Relaxed structures: P6/mmm FeSn(10-10) on Pm-3m LaMg(100)

4 cells of FeSn(10-10) on 6 of LaMg(100), with [0001] along [012]; the film is strained by +4.1% and −4.5% in the plane and +0.2% along its normal. The learned potential PET-MAD placed the film on the substrate, for up to three pairs of terminations. DFT then relaxed up to 6 Å on each side of the interface, with the rest of the substrate held and the rest of the film rigid, and the same atoms of each slab alone.

The interface (36 Fe, 18 La, 18 Mg and 36 Sn atoms), relaxed in r2SCAN+rVV10:
108
Lattice="3.9634 7.9269 0 -7.9269 7.9269 0 0 0 38.4" pbc="T T F"
Mg -1.979 5.938 7.113
Mg 1.984 5.938 7.113
Mg -5.943 9.901 7.113
Mg -1.979 9.901 7.113
Mg 1.984 9.901 7.113
Mg -1.979 13.865 7.113
La 0 3.959 9.087
La -3.963 7.923 9.087
La 0 7.923 9.087
La -3.963 11.886 9.087
La 0 11.886 9.087
La -3.963 15.85 9.087
Mg -1.979 1.979 11.071
Mg -5.943 5.942 11.071
Mg -1.979 5.942 11.071
Mg 1.984 5.942 11.071
Mg -5.943 9.906 11.071
Mg -1.979 9.906 11.071
La -3.953 7.956 12.995
La -0.002 11.854 12.997
La -0.126 3.964 13.113
La -0.163 7.825 13.078
La -7.779 7.921 13.098
La -3.805 11.982 13.07
Mg 1.781 9.66 14.779
Mg -5.699 10.131 14.822
Mg 1.999 5.952 14.863
Mg -5.626 5.887 15.102
Mg -2.307 5.998 15.113
Mg -1.991 9.903 15.194
La -0.088 3.813 16.479
La -7.817 8.097 16.518
La -4.396 8.409 17.347
La 0.487 11.336 17.287
La -0.1 7.324 17.386
La -3.838 12.5 17.413
Sn -1.976 9.977 19.023
Sn -4.088 5.832 19.247
Sn 1.189 4.4 19.282
Fe -1.485 4.966 19.312
Fe -6.541 6.945 19.334
Sn 2.709 7.507 19.286
Fe 0.455 8.921 19.516
Fe -4.483 10.894 19.512
Sn -2.407 2.972 20.592
Sn -5.582 8.92 20.595
Sn -0.641 6.959 20.732
Sn -3.422 12.868 20.757
Fe -0.268 4.485 21.589
Fe -2.764 5.431 21.578
Fe -5.241 6.462 21.588
Fe 1.709 8.434 21.625
Fe -0.804 9.429 21.582
Fe -3.228 10.394 21.579
Fe -5.75 11.386 21.62
Fe -3.775 15.34 21.6
Sn -0.036 1.985 22.308
Sn 1.936 5.948 22.341
Sn -3.07 7.934 22.321
Sn -0.967 11.886 22.327
Fe 0.953 3.956 23.897
Sn -1.525 4.952 23.858
Fe -4 5.947 23.88
Sn -6.475 6.945 23.862
Fe 2.934 7.938 23.9
Sn 0.458 8.941 23.863
Fe -2.019 9.908 23.89
Sn -4.496 10.878 23.86
Sn -0.036 1.983 25.393
Sn 1.945 5.946 25.393
Sn -3.009 7.928 25.393
Sn -1.027 11.891 25.393
Fe -0.284 4.46 26.159
Fe -2.761 5.451 26.159
Fe -5.239 6.442 26.159
Fe 1.698 8.423 26.159
Fe -0.78 9.414 26.159
Fe -3.257 10.405 26.159
Fe -5.734 11.396 26.159
Fe -3.752 15.359 26.159
Sn -2.514 2.974 26.924
Sn -0.532 6.937 26.924
Sn -5.486 8.919 26.924
Sn -3.505 12.882 26.924
Sn 0.954 3.964 28.454
Fe -1.523 4.955 28.454
Sn -4 5.946 28.454
Fe -6.477 6.937 28.454
Sn 2.936 7.928 28.454
Fe 0.459 8.919 28.454
Sn -2.018 9.91 28.454
Fe -4.495 10.9 28.454
Sn -2.514 2.974 29.985
Sn -0.532 6.937 29.985
Sn -5.486 8.919 29.985
Sn -3.505 12.882 29.985
Fe -0.284 4.46 30.75
Fe -2.761 5.451 30.75
Fe -5.239 6.442 30.75
Fe 1.698 8.423 30.75
Fe -0.78 9.414 30.75
Fe -3.257 10.405 30.75
Fe -5.734 11.396 30.75
Fe -3.752 15.359 30.75
Sn -0.036 1.983 31.515
Sn 1.945 5.946 31.515
Sn -3.009 7.928 31.515
Sn -1.027 11.891 31.515

The strained slab of P6/mmm FeSn(10-10) alone (36 Fe and 36 Sn atoms), relaxed in r2SCAN+rVV10:
72
Lattice="3.9634 7.9269 0 -7.9269 7.9269 0 0 0 25.6" pbc="T T F"
Sn 0.973 3.959 6.604
Sn -3.981 5.94 6.604
Sn 2.955 7.922 6.604
Sn -2 9.904 6.604
Fe -1.504 4.949 6.89
Fe -6.459 6.931 6.89
Fe 0.477 8.912 6.89
Fe -4.477 10.894 6.89
Sn -2.496 2.967 8.103
Sn -0.514 6.931 8.103
Sn -5.468 8.913 8.103
Sn -3.487 12.876 8.103
Fe -0.26 4.457 8.992
Fe -2.749 5.441 8.992
Fe -5.214 6.439 8.992
Fe 1.722 8.421 8.992
Fe -0.768 9.404 8.992
Fe -3.233 10.402 8.992
Fe -5.722 11.386 8.992
Fe -3.74 15.35 8.992
Sn -0.019 1.976 9.716
Sn 1.963 5.94 9.716
Sn -2.991 7.921 9.716
Sn -1.01 11.885 9.716
Fe 0.972 3.957 11.292
Sn -1.505 4.949 11.265
Fe -3.983 5.939 11.292
Sn -6.46 6.931 11.265
Fe 2.953 7.921 11.292
Sn 0.476 8.912 11.265
Fe -2.001 9.903 11.292
Sn -4.478 10.894 11.265
Sn -0.02 1.975 12.8
Sn 1.962 5.939 12.8
Sn -2.993 7.92 12.8
Sn -1.011 11.884 12.8
Fe -0.268 4.452 13.565
Fe -2.745 5.443 13.565
Fe -5.222 6.434 13.565
Fe 1.714 8.416 13.565
Fe -0.763 9.407 13.565
Fe -3.24 10.398 13.565
Fe -5.718 11.388 13.565
Fe -3.736 15.352 13.565
Sn -2.497 2.966 14.33
Sn -0.516 6.93 14.33
Sn -5.47 8.911 14.33
Sn -3.488 12.875 14.33
Sn 0.971 3.957 15.861
Fe -1.506 4.948 15.861
Sn -3.984 5.939 15.861
Fe -6.461 6.93 15.861
Sn 2.952 7.92 15.861
Fe 0.475 8.911 15.861
Sn -2.002 9.902 15.861
Fe -4.479 10.893 15.861
Sn -2.497 2.966 17.391
Sn -0.516 6.93 17.391
Sn -5.47 8.911 17.391
Sn -3.488 12.875 17.391
Fe -0.268 4.452 18.157
Fe -2.745 5.443 18.157
Fe -5.222 6.434 18.157
Fe 1.714 8.416 18.157
Fe -0.763 9.407 18.157
Fe -3.24 10.398 18.157
Fe -5.718 11.388 18.157
Fe -3.736 15.352 18.157
Sn -0.02 1.975 18.922
Sn 1.962 5.939 18.922
Sn -2.993 7.92 18.922
Sn -1.011 11.884 18.922

The interface (36 Fe, 18 La, 18 Mg and 36 Sn atoms), relaxed in r2SCAN+rVV10:
108
Lattice="3.9634 7.9269 0 -7.9269 7.9269 0 0 0 38.4" pbc="T T F"
Mg -1.979 5.938 7.069
Mg 1.984 5.938 7.069
Mg -5.943 9.901 7.069
Mg -1.979 9.901 7.069
Mg 1.984 9.901 7.069
Mg -1.979 13.865 7.069
La 0 3.959 9.043
La -3.963 7.923 9.043
La 0 7.923 9.043
La -3.963 11.886 9.043
La 0 11.886 9.043
La -3.963 15.85 9.043
Mg -1.979 1.979 11.027
Mg -5.943 5.942 11.027
Mg -1.979 5.942 11.027
Mg 1.984 5.942 11.027
Mg -5.943 9.906 11.027
Mg -1.979 9.906 11.027
La -0.166 3.924 12.918
La 0.132 7.961 12.901
La -3.919 3.976 13.013
La -3.972 7.95 13.045
La 3.93 7.914 12.99
La -3.951 11.864 13.039
Mg -1.989 13.868 14.822
Mg 1.732 5.661 14.867
Mg -1.735 6.243 14.9
Mg -1.847 9.802 14.918
Mg -6.087 10.026 14.867
Mg 1.958 9.881 15.021
La -3.661 4.666 16.867
La -4.294 15.135 16.86
La -0.054 3.73 17.215
La 0.019 8.139 17.303
La -4.801 8.248 17.346
La -3.352 11.604 17.311
Sn 2.258 5.109 18.962
Sn -2.462 6.886 18.964
Sn -0.686 10.805 19.142
Sn 0.404 1.149 19.169
Fe -2.318 4.463 19.929
Fe -4.888 5.473 19.861
Fe -2.913 9.409 19.917
Fe -5.277 10.491 19.927
Fe -3.298 14.432 19.887
Fe 2.067 7.513 19.956
Fe 0.051 3.541 20.097
Fe -0.31 8.435 20.119
Sn -0.117 5.985 20.648
Sn 1.843 9.953 20.639
Sn -3.14 11.943 20.65
Sn -5.056 7.958 20.66
Sn 1.382 3.036 22.245
Sn -3.607 5.002 22.201
Sn 3.346 6.971 22.212
Sn -1.658 8.941 22.248
Fe -4.104 9.955 22.243
Fe -2.109 13.908 22.204
Fe -1.129 4.014 22.289
Fe 0.864 7.959 22.295
Sn -5.098 7.969 23.738
Sn 1.847 9.951 23.75
Sn -3.097 11.931 23.738
Sn -0.137 5.987 23.768
Fe 0.113 3.51 24.524
Fe -2.365 4.501 24.524
Fe -4.842 5.491 24.524
Fe 2.094 7.473 24.524
Fe -0.383 8.464 24.524
Fe -2.86 9.455 24.524
Fe -5.337 10.446 24.524
Fe -3.355 14.409 24.524
Sn 0.36 1.032 25.289
Sn 2.342 4.996 25.289
Sn -2.612 6.978 25.289
Sn -0.631 10.941 25.289
Fe 1.351 3.014 26.82
Sn -1.126 4.005 26.82
Fe -3.603 4.996 26.82
Fe 3.333 6.978 26.82
Sn 0.856 7.969 26.82
Fe -1.621 8.959 26.82
Sn -4.099 9.95 26.82
Sn -2.117 13.914 26.82
Sn 0.36 1.032 28.35
Sn 2.342 4.996 28.35
Sn -2.612 6.978 28.35
Sn -0.631 10.941 28.35
Fe 0.113 3.51 29.115
Fe -2.365 4.501 29.115
Fe -4.842 5.491 29.115
Fe 2.094 7.473 29.115
Fe -0.383 8.464 29.115
Fe -2.86 9.455 29.115
Fe -5.337 10.446 29.115
Fe -3.355 14.409 29.115
Sn -0.135 5.987 29.881
Sn -5.089 7.969 29.881
Sn 1.847 9.95 29.881
Sn -3.108 11.932 29.881
Sn 1.351 3.014 31.411
Fe -1.126 4.005 31.411
Sn -3.603 4.996 31.411
Sn 3.333 6.978 31.411
Fe 0.856 7.969 31.411
Sn -1.621 8.959 31.411
Fe -4.099 9.95 31.411
Fe -2.117 13.914 31.411

The strained slab of P6/mmm FeSn(10-10) alone (36 Fe and 36 Sn atoms), relaxed in r2SCAN+rVV10:
72
Lattice="3.9634 7.9269 0 -7.9269 7.9269 0 0 0 25.6" pbc="T T F"
Sn 0.346 1.037 6.583
Sn 2.328 5.001 6.583
Sn -2.626 6.983 6.583
Sn -0.645 10.946 6.583
Fe 0.097 3.483 7.529
Fe -2.377 4.537 7.53
Fe -4.857 5.465 7.529
Fe 2.079 7.447 7.529
Fe -0.395 8.5 7.53
Fe -2.876 9.429 7.529
Fe -5.349 10.482 7.53
Fe -3.367 14.445 7.53
Sn -0.149 5.992 8.027
Sn -5.103 7.974 8.027
Sn 1.833 9.955 8.027
Sn -3.121 11.937 8.027
Fe -1.14 4.01 9.714
Fe 0.842 7.974 9.714
Fe -4.112 9.955 9.714
Fe -2.131 13.919 9.714
Sn 1.337 3.019 9.775
Sn -3.617 5.001 9.775
Sn 3.319 6.983 9.775
Sn -1.635 8.964 9.775
Sn -0.149 5.992 11.217
Sn -5.103 7.974 11.217
Sn 1.833 9.955 11.217
Sn -3.122 11.937 11.217
Fe 0.099 3.515 12.035
Fe -2.378 4.506 12.035
Fe -4.856 5.497 12.035
Fe 2.08 7.478 12.035
Fe -0.397 8.469 12.035
Fe -2.874 9.46 12.035
Fe -5.351 10.451 12.035
Fe -3.369 14.414 12.035
Sn 0.346 1.038 12.8
Sn 2.328 5.001 12.8
Sn -2.626 6.983 12.8
Sn -0.644 10.946 12.8
Fe 1.337 3.019 14.33
Sn -1.14 4.01 14.33
Fe -3.617 5.001 14.33
Fe 3.319 6.983 14.33
Sn 0.842 7.974 14.33
Fe -1.635 8.964 14.33
Sn -4.112 9.955 14.33
Sn -2.131 13.919 14.33
Sn 0.346 1.038 15.861
Sn 2.328 5.001 15.861
Sn -2.626 6.983 15.861
Sn -0.644 10.946 15.861
Fe 0.099 3.515 16.626
Fe -2.378 4.506 16.626
Fe -4.856 5.497 16.626
Fe 2.08 7.478 16.626
Fe -0.397 8.469 16.626
Fe -2.874 9.46 16.626
Fe -5.351 10.451 16.626
Fe -3.369 14.414 16.626
Sn -0.149 5.992 17.391
Sn -5.103 7.974 17.391
Sn 1.833 9.955 17.391
Sn -3.122 11.937 17.391
Sn 1.337 3.019 18.922
Fe -1.14 4.01 18.922
Sn -3.617 5.001 18.922
Sn 3.319 6.983 18.922
Fe 0.842 7.974 18.922
Sn -1.635 8.964 18.922
Fe -4.112 9.955 18.922
Fe -2.131 13.919 18.922

The interface (36 Fe, 18 La, 18 Mg and 36 Sn atoms), relaxed in r2SCAN+rVV10:
108
Lattice="3.9634 7.9269 0 -7.9269 7.9269 0 0 0 38.4" pbc="T T F"
La -0.004 3.962 7.695
La -3.967 7.925 7.695
La -0.004 7.925 7.695
La 3.96 7.925 7.695
La -3.967 11.889 7.695
La -0.004 11.889 7.695
Mg -1.983 5.944 9.54
Mg 1.98 5.944 9.54
Mg -5.947 9.908 9.54
Mg -1.983 9.908 9.54
Mg 1.98 9.908 9.54
Mg -1.983 13.871 9.54
La -0.005 3.964 11.508
La -3.968 7.928 11.508
La -0.005 7.928 11.508
La 3.959 7.928 11.508
La -3.968 11.891 11.508
La -0.005 11.891 11.508
Mg 2.142 5.57 13.512
Mg -6.107 10.283 13.506
Mg -2.129 2.304 13.717
Mg -2.314 5.549 13.681
Mg -1.661 10.298 13.676
Mg -1.844 13.542 13.722
La 0.001 0.001 14.645
La -0.094 7.596 14.805
La -3.879 8.251 14.807
La 0.091 4.461 16.014
La -4.06 11.379 16.015
La -0.002 11.883 16.328
Mg -5.755 6.744 16.8
Mg 1.786 9.097 16.799
Mg -2.469 6.548 17.102
Mg -1.499 9.292 17.103
Mg 2.98 6.34 17.306
Mg -6.945 9.504 17.31
Sn 0.293 6.938 18.236
Sn -4.26 8.901 18.237
Sn -1.432 3.076 18.561
Sn -2.535 12.763 18.561
Fe 0.831 4.458 19.289
Fe -4.218 6.421 19.273
Fe -6.781 7.41 19.348
Fe 2.813 8.43 19.347
Fe 0.251 9.418 19.273
Fe -4.799 11.38 19.29
Fe -1.796 5.446 19.415
Fe -2.171 10.393 19.416
Sn -0.002 11.883 20.02
Sn -1.983 7.919 20.058
Sn 2.901 5.953 20.16
Sn -6.869 9.886 20.163
Sn -0.465 4.977 21.605
Fe -2.973 5.94 21.615
Sn -5.442 6.936 21.588
Sn 1.475 8.903 21.587
Fe -0.994 9.899 21.616
Sn -3.502 10.862 21.605
Fe -5.947 11.883 21.625
Fe -3.965 15.846 21.643
Sn -1.983 7.919 23.141
Sn -0.002 11.883 23.117
Sn 0.983 1.98 23.172
Sn -4.95 13.859 23.171
Fe 0.741 4.451 23.902
Fe -1.736 5.442 23.902
Fe -4.213 6.433 23.902
Fe -6.69 7.424 23.902
Fe 2.723 8.415 23.902
Fe 0.246 9.406 23.902
Fe -2.231 10.396 23.902
Fe -4.708 11.387 23.902
Sn -1.488 2.965 24.667
Sn 0.494 6.928 24.667
Sn -4.461 8.91 24.667
Sn -2.479 12.874 24.667
Fe -0.497 4.947 26.198
Sn -2.974 5.938 26.198
Fe -5.452 6.928 26.198
Fe 1.485 8.91 26.198
Sn -0.993 9.901 26.198
Fe -3.47 10.892 26.198
Sn -5.947 11.883 26.198
Sn -3.965 15.846 26.198
Sn -1.488 2.965 27.728
Sn 0.494 6.928 27.728
Sn -4.461 8.91 27.728
Sn -2.479 12.874 27.728
Fe 0.741 4.451 28.493
Fe -1.736 5.442 28.493
Fe -4.213 6.433 28.493
Fe -6.69 7.424 28.493
Fe 2.723 8.415 28.493
Fe 0.246 9.406 28.493
Fe -2.231 10.396 28.493
Fe -4.708 11.387 28.493
Sn -1.983 7.919 29.259
Sn -6.938 9.901 29.259
Sn -0.002 11.883 29.259
Sn -4.956 13.865 29.259
Sn -0.497 4.947 30.789
Fe -2.974 5.938 30.789
Sn -5.452 6.928 30.789
Sn 1.485 8.91 30.789
Fe -0.993 9.901 30.789
Sn -3.47 10.892 30.789
Fe -5.947 11.883 30.789
Fe -3.965 15.846 30.789
